Relaxed structures: P63/mmc Sr(0001) on P21/c Co2Al9(101)

9 cells of Sr(0001) on 2 of Co2Al9(101), with [2-1-10] along [010]; the film is strained by −2.1% and −3.1% in the plane and +0.3% along its normal. The learned potential PET-MAD placed the film on the substrate, for up to three pairs of terminations. DFT then relaxed up to 6 Å on each side of the interface, with the rest of the substrate held and the rest of the film rigid, and the same atoms of each slab alone.

The interface (Al90Co20Sr36), relaxed in r2SCAN+rVV10:
146
Lattice="-12.4311 0 0 -6.2156 -10.8744 0 0 0 38.4" pbc="T T F"
Al -9.249 -4.188 7.171
Al -3.034 -4.188 7.171
Co -8.516 -2.074 7.807
Co -2.301 -2.074 7.807
Al -13.796 -9.359 7.858
Al -7.58 -9.359 7.858
Al -12.68 -0.977 8.118
Al -6.464 -0.977 8.118
Al -14.465 -6.417 8.186
Al -8.249 -6.417 8.186
Al -16.242 -8.37 8.459
Al -10.027 -8.37 8.459
Al -13.115 -3.681 8.469
Al -6.899 -3.681 8.469
Al -9.709 -0.131 8.514
Al -3.493 -0.131 8.514
Al -10.994 -5.528 8.773
Al -4.778 -5.528 8.773
Al -10.499 -2.714 8.981
Al -4.284 -2.714 8.981
Co -17.978 -9.909 9.082
Co -11.763 -9.909 9.082
Al -12.407 -7.73 9.524
Al -6.192 -7.73 9.524
Co -13.124 -5.579 10
Co -6.909 -5.579 10
Al -8.152 -1.857 10.118
Al -1.937 -1.857 10.118
Al -9.038 -4.527 10.416
Al -2.822 -4.527 10.416
Al -13.723 -9.946 10.512
Al -7.507 -9.946 10.512
Al -11.715 -0.896 10.739
Al -5.5 -0.896 10.739
Al -14.834 -7.253 10.817
Al -8.618 -7.253 10.817
Al -16.888 -9.055 11.096
Al -10.672 -9.055 11.096
Al -12.176 -3.583 11.111
Al -5.961 -3.583 11.111
Al -11.225 -6.232 11.432
Al -5.009 -6.232 11.432
Co -10.038 -2.574 11.475
Co -3.823 -2.574 11.475
Al -9.329 -0.383 11.971
Al -3.114 -0.383 11.971
Co -14.816 -9.067 12.437
Co -8.6 -9.067 12.437
Al -13.617 -5.417 12.467
Al -7.401 -5.417 12.467
Al -12.661 -8.05 12.759
Al -6.445 -8.05 12.759
Al -8.01 -2.611 12.801
Al -1.795 -2.611 12.801
Al -10.029 -4.415 13.084
Al -3.813 -4.415 13.084
Al -13.137 -10.726 13.161
Al -6.921 -10.726 13.161
Al -9.56 -7.076 13.447
Al -15.78 -7.083 13.494
Al -11.109 -1.673 13.464
Al -4.873 -1.667 13.465
Al -16.73 -9.743 13.786
Al -10.507 -9.617 13.804
Co -11.715 -6.092 13.834
Co -5.491 -6.057 13.813
Al -6.214 -3.887 14.24
Al -12.439 -3.897 14.31
Co -6.925 -1.688 14.736
Al -14.332 -8.88 14.831
Co -13.118 -1.712 14.845
Al -8.142 -8.807 14.971
Al -2.782 -0.579 14.977
Al -7.698 -6.066 15.073
Al -13.789 -6.106 15.201
Al -9.057 -0.678 15.168
Al -5.489 -7.885 15.386
Al -8.535 -3.361 15.524
Al -11.711 -7.871 15.627
Al -2.487 -3.251 15.604
Al -12.121 -10.592 15.668
Al -10.529 -5.246 15.724
Al -18.42 -10.563 15.845
Al -4.494 -5.187 15.853
Al -5.12 -2.464 16.131
Al -11.105 -2.357 16.132
Co -16.247 -9.569 16.209
Co -10.016 -9.584 16.356
Al -15.542 -7.425 16.76
Al -9.429 -7.408 17.163
Co -14.916 -5.226 17.177
Co -8.59 -5.194 17.172
Al -12.842 -4.096 17.202
Al -7.267 -1.394 17.226
Al -6.782 -6.661 17.445
Al -14.108 -9.588 17.457
Al -3.498 -0.863 17.456
Al -0.85 -1.466 17.571
Al -7.941 -9.681 17.782
Al -13.114 -6.74 17.884
Al -10.044 -0.523 17.872
Al -5.278 -8.851 18.018
Al -6.535 -4.052 17.963
Al -9.154 -3.076 18.115
Al -3.558 -3.431 18.191
Al -11.72 -10.375 18.285
Al -10.767 -5.204 18.415
Co -11.4 -2.626 18.516
Co -5.327 -1.994 18.53
Al -4.466 -5.955 18.554
Sr -15.314 -8.109 20.256
Sr -13.537 -4.364 20.334
Sr -11.267 -7.915 20.43
Sr -7.542 -0.81 20.429
Sr -7.131 -7.537 20.478
Sr -3.299 -0.614 20.592
Sr -11.824 -0.5 20.575
Sr -9.57 -4.131 21.138
Sr -5.254 -4 21.061
Sr -15.696 -10.297 24.147
Sr -13.554 -6.641 24.096
Sr -11.592 -10.306 24.162
Sr -7.434 -10.204 24.228
Sr -5.263 -6.661 24.243
Sr -9.424 -6.673 24.289
Sr -11.6 -2.964 24.355
Sr -7.393 -3.022 24.438
Sr -3.172 -2.976 24.363
Sr -15.663 -7.86 27.808
Sr -11.519 -7.86 27.808
Sr -7.376 -7.86 27.808
Sr -13.591 -4.235 27.808
Sr -9.447 -4.235 27.808
Sr -5.304 -4.235 27.808
Sr -11.519 -0.611 27.808
Sr -7.376 -0.611 27.808
Sr -3.232 -0.611 27.808
Sr -15.658 -10.27 31.277
Sr -11.514 -10.27 31.277
Sr -7.37 -10.27 31.277
Sr -13.586 -6.645 31.277
Sr -9.442 -6.645 31.277
Sr -5.298 -6.645 31.277
Sr -11.514 -3.021 31.277
Sr -7.37 -3.021 31.277
Sr -3.226 -3.021 31.277

The strained slab of P63/mmc Sr(0001) alone (Sr36), relaxed in r2SCAN+rVV10:
36
Lattice="-12.4311 0 0 -6.2156 -10.8744 0 0 0 24" pbc="T T F"
Sr -15.671 -7.843 6.768
Sr -11.527 -7.843 6.768
Sr -7.384 -7.843 6.768
Sr -13.599 -4.218 6.768
Sr -9.456 -4.218 6.768
Sr -5.312 -4.218 6.768
Sr -11.527 -0.593 6.768
Sr -7.384 -0.593 6.768
Sr -3.24 -0.593 6.768
Sr -15.677 -10.252 10.236
Sr -11.533 -10.252 10.236
Sr -7.389 -10.252 10.236
Sr -13.605 -6.628 10.236
Sr -9.461 -6.628 10.236
Sr -5.318 -6.628 10.236
Sr -11.533 -3.003 10.236
Sr -7.389 -3.003 10.236
Sr -3.246 -3.003 10.236
Sr -15.678 -7.85 13.763
Sr -11.534 -7.85 13.763
Sr -7.39 -7.85 13.763
Sr -13.606 -4.226 13.763
Sr -9.462 -4.226 13.763
Sr -5.318 -4.226 13.763
Sr -11.534 -0.601 13.763
Sr -7.39 -0.601 13.763
Sr -3.246 -0.601 13.763
Sr -15.672 -10.26 17.232
Sr -11.528 -10.26 17.232
Sr -7.385 -10.26 17.232
Sr -13.6 -6.635 17.232
Sr -9.457 -6.635 17.232
Sr -5.313 -6.635 17.232
Sr -11.528 -3.011 17.232
Sr -7.385 -3.011 17.232
Sr -3.241 -3.011 17.232

The interface (Al90Co20Sr36), relaxed in r2SCAN+rVV10:
146
Lattice="-12.4311 0 0 -6.2156 -10.8744 0 0 0 38.4" pbc="T T F"
Al -13.838 -10.061 7.435
Al -7.623 -10.061 7.435
Co -8.288 -1.691 7.368
Co -2.072 -1.691 7.368
Al -12.252 -1.224 7.636
Al -6.036 -1.224 7.636
Al -14.802 -6.154 7.842
Al -8.586 -6.154 7.842
Al -13.369 -3.697 7.933
Al -7.154 -3.697 7.933
Al -16.128 -8.427 8.044
Al -9.912 -8.427 8.044
Al -10.181 -2.88 8.334
Al -3.965 -2.88 8.334
Al -9.813 -0.213 8.327
Al -3.597 -0.213 8.327
Al -11.094 -5.42 8.357
Al -4.878 -5.42 8.357
Co -17.982 -9.917 8.656
Co -11.766 -9.917 8.656
Al -12.534 -7.746 8.746
Al -6.319 -7.746 8.746
Co -13.172 -5.593 9.463
Co -6.957 -5.593 9.463
Al -8.033 -1.818 9.673
Al -1.817 -1.818 9.673
Al -13.623 -9.883 10.144
Al -7.407 -9.883 10.144
Al -9.057 -4.554 10.081
Al -2.841 -4.554 10.081
Al -11.7 -0.916 10.323
Al -5.484 -0.916 10.323
Al -14.81 -7.278 10.369
Al -8.595 -7.278 10.369
Al -12.137 -3.589 10.525
Al -5.922 -3.589 10.525
Al -16.932 -9.006 10.638
Al -10.717 -9.006 10.638
Al -11.276 -6.296 10.936
Al -5.06 -6.296 10.936
Co -10.003 -2.561 10.986
Co -3.787 -2.561 10.986
Al -9.321 -0.366 11.5
Al -3.106 -0.366 11.5
Co -14.821 -9.061 11.993
Co -8.605 -9.061 11.993
Al -13.588 -5.405 12.002
Al -7.372 -5.405 12.002
Al -7.999 -2.625 12.338
Al -1.784 -2.625 12.338
Al -12.674 -8.055 12.365
Al -6.459 -8.055 12.365
Al -10.029 -4.415 12.625
Al -3.813 -4.415 12.625
Al -13.137 -10.726 12.702
Al -6.921 -10.726 12.702
Al -15.806 -7.091 13.034
Al -11.118 -1.656 12.986
Al -4.902 -1.656 12.986
Al -9.555 -7.077 13.06
Al -16.741 -9.752 13.345
Al -10.525 -9.692 13.307
Co -11.717 -6.057 13.381
Co -5.502 -6.045 13.386
Al -6.202 -3.863 13.809
Al -12.442 -3.877 13.892
Co -13.165 -1.682 14.323
Co -6.939 -1.691 14.305
Al -14.351 -8.897 14.365
Al -8.086 -8.898 14.402
Al -2.864 -0.659 14.608
Al -13.813 -6.074 14.717
Al -7.557 -6.021 14.725
Al -9.059 -0.676 14.747
Al -11.738 -7.863 14.997
Al -5.506 -7.876 14.968
Al -2.498 -3.359 15.074
Al -8.559 -3.319 15.165
Al -10.605 -5.144 15.33
Al -12.125 -10.62 15.358
Al -18.439 -10.579 15.476
Al -4.54 -5.191 15.457
Co -9.994 -9.525 15.684
Al -11.214 -2.305 15.682
Co -16.245 -9.567 15.758
Al -5.16 -2.458 15.757
Al -9.257 -7.345 16.205
Al -15.511 -7.427 16.261
Co -14.888 -5.222 16.71
Co -8.649 -5.148 16.738
Al -1.252 -1.597 16.822
Al -12.697 -4.169 16.918
Al -7.382 -1.49 16.943
Al -14.111 -9.645 16.957
Al -3.849 -0.603 17.134
Al -8.08 -9.56 17.243
Al -6.969 -6.682 17.447
Al -10.055 -0.512 17.437
Al -5.202 -8.711 17.525
Al -11.155 -8.613 17.514
Al -13.201 -6.8 17.503
Al -6.595 -4.076 17.664
Al -3.543 -3.4 17.743
Al -9.675 -3.264 17.77
Al -10.716 -5.911 17.994
Co -11.733 -2.162 18.034
Al -4.404 -6.091 18.1
Co -5.415 -2.068 18.21
Al -12.23 -10.662 18.564
Al -0.096 -0.007 18.587
Sr -15.229 -8.524 19.832
Sr -13.311 -4.56 19.988
Sr -2.937 -0.86 20.211
Sr -8.832 -5.096 20.397
Sr -6.691 -8.287 20.451
Sr -11.412 -8.11 20.596
Sr -7.324 -1.552 20.569
Sr -4.856 -4.411 20.734
Sr -11.042 -1.518 20.818
Sr -15.165 -6.035 23.88
Sr -17.251 -9.617 24.038
Sr -13.173 -9.633 23.998
Sr -8.992 -9.463 23.979
Sr -11.084 -5.855 24.018
Sr -6.894 -5.92 24.115
Sr -13.26 -2.334 24.067
Sr -8.967 -2.402 24.224
Sr -4.831 -2.267 24.17
Sr -15.228 -8.337 27.608
Sr -11.084 -8.337 27.608
Sr -6.94 -8.337 27.608
Sr -13.156 -4.712 27.608
Sr -9.012 -4.712 27.608
Sr -4.869 -4.712 27.608
Sr -11.084 -1.087 27.608
Sr -6.94 -1.087 27.608
Sr -2.797 -1.087 27.608
Sr -17.294 -9.552 31.077
Sr -13.151 -9.552 31.077
Sr -9.007 -9.552 31.077
Sr -15.222 -5.927 31.077
Sr -11.079 -5.927 31.077
Sr -6.935 -5.927 31.077
Sr -13.151 -2.302 31.077
Sr -9.007 -2.302 31.077
Sr -4.863 -2.302 31.077

The interface (Al90Co20Sr36), relaxed in r2SCAN+rVV10:
146
Lattice="-12.4311 0 0 -6.2156 -10.8744 0 0 0 38.4" pbc="T T F"
Al -13.8 -9.55 7.3
Al -7.584 -9.55 7.3
Al -12.496 -1.086 7.597
Al -6.281 -1.086 7.597
Al -14.651 -6.212 7.735
Al -8.436 -6.212 7.735
Al -16.179 -8.368 7.912
Al -9.964 -8.368 7.912
Al -13.165 -3.656 7.992
Al -6.95 -3.656 7.992
Al -9.7 -0.164 8.208
Al -3.484 -0.164 8.208
Al -10.98 -5.437 8.299
Al -4.764 -5.437 8.299
Al -10.427 -2.767 8.437
Al -4.211 -2.767 8.437
Co -17.975 -9.897 8.535
Co -11.76 -9.897 8.535
Al -12.457 -7.715 8.843
Al -6.241 -7.715 8.843
Co -13.122 -5.57 9.429
Co -6.906 -5.57 9.429
Al -8.11 -1.857 9.618
Al -1.894 -1.857 9.618
Al -9.019 -4.503 9.938
Al -2.804 -4.503 9.938
Al -13.719 -9.949 9.97
Al -7.503 -9.949 9.97
Al -11.719 -0.893 10.223
Al -5.504 -0.893 10.223
Al -14.819 -7.267 10.28
Al -8.603 -7.267 10.28
Al -16.909 -9.033 10.548
Al -10.693 -9.033 10.548
Al -12.158 -3.598 10.605
Al -5.942 -3.598 10.605
Al -11.249 -6.279 10.887
Al -5.034 -6.279 10.887
Co -10.033 -2.557 10.937
Co -3.817 -2.557 10.937
Al -9.331 -0.378 11.466
Al -3.115 -0.378 11.466
Co -14.816 -9.072 11.898
Co -8.6 -9.072 11.898
Al -13.614 -5.429 11.936
Al -7.398 -5.429 11.936
Al -12.669 -8.063 12.268
Al -6.454 -8.063 12.268
Al -8.012 -2.624 12.286
Al -1.796 -2.624 12.286
Al -10.029 -4.415 12.549
Al -3.813 -4.415 12.549
Al -13.137 -10.726 12.626
Al -6.921 -10.726 12.626
Al -11.118 -1.656 12.909
Al -4.902 -1.656 12.909
Al -15.768 -7.092 12.951
Al -9.553 -7.092 12.951
Al -16.74 -9.722 13.278
Al -10.536 -9.696 13.267
Co -11.707 -6.067 13.297
Co -5.487 -6.062 13.278
Al -12.437 -3.899 13.819
Al -6.214 -3.885 13.752
Co -13.163 -1.7 14.217
Co -6.963 -1.676 14.213
Al -8.121 -8.903 14.338
Al -14.348 -8.891 14.378
Al -2.86 -0.659 14.543
Al -7.532 -6.102 14.62
Al -13.766 -6.11 14.703
Al -9.081 -0.656 14.659
Al -11.743 -7.888 14.935
Al -8.591 -3.351 14.947
Al -2.472 -3.377 14.912
Al -5.488 -7.884 14.957
Al -12.246 -10.571 15.319
Al -10.607 -5.159 15.276
Al -4.462 -5.19 15.294
Al -18.435 -10.6 15.389
Al -5.134 -2.37 15.555
Al -11.235 -2.324 15.567
Co -16.267 -9.554 15.712
Co -10.082 -9.541 15.728
Al -9.302 -7.336 16.143
Al -15.524 -7.376 16.282
Co -14.834 -5.163 16.631
Co -8.574 -5.168 16.567
Al -1.203 -1.744 16.65
Al -7.445 -1.521 16.768
Al -8.075 -9.618 17.005
Al -12.577 -4.244 16.968
Al -3.718 -0.709 17.077
Al -6.901 -6.869 17.246
Al -14.388 -9.601 17.267
Al -6.55 -4.128 17.265
Al -10.108 -0.563 17.349
Al -3.61 -3.364 17.452
Al -9.572 -3.243 17.452
Al -17.407 -8.75 17.677
Al -11.141 -8.367 17.666
Al -13.279 -6.68 17.745
Co -5.446 -2.065 17.931
Al -4.495 -5.825 17.959
Co -11.646 -2.223 17.977
Al -10.46 -5.7 18.069
Al -12.158 -10.706 18.161
Al -0.231 -0.202 18.466
Co -6.952 -8.843 18.826
Co -13.053 -8.717 18.923
Sr -13.863 -3.419 19.824
Sr -9.483 -10.367 20.154
Sr -7.704 -6.499 20.245
Sr -15.5 -7.298 20.272
Sr -5.393 -3.319 20.436
Sr -10.207 -3.196 20.594
Sr -7.802 -0.077 20.575
Sr -11.703 -7.105 20.797
Sr -17.968 -10.116 21.159
Sr -3.369 -4.587 23.955
Sr -7.597 -4.452 24.049
Sr -13.819 -8.261 24.137
Sr -9.513 -8.2 24.122
Sr -1.357 -1.038 24.099
Sr -5.435 -0.902 24.105
Sr -11.73 -4.609 24.195
Sr -5.476 -8.03 24.343
Sr -9.65 -0.922 24.299
Sr -17.928 -10.568 27.688
Sr -13.785 -10.568 27.688
Sr -9.641 -10.568 27.688
Sr -15.857 -6.943 27.688
Sr -11.713 -6.943 27.688
Sr -7.569 -6.943 27.688
Sr -13.785 -3.318 27.688
Sr -9.641 -3.318 27.688
Sr -5.497 -3.318 27.688
Sr -13.779 -8.158 31.157
Sr -9.636 -8.158 31.157
Sr -5.492 -8.158 31.157
Sr -11.707 -4.533 31.157
Sr -7.564 -4.533 31.157
Sr -3.42 -4.533 31.157
Sr -9.636 -0.908 31.157
Sr -5.492 -0.908 31.157
Sr -1.348 -0.908 31.157
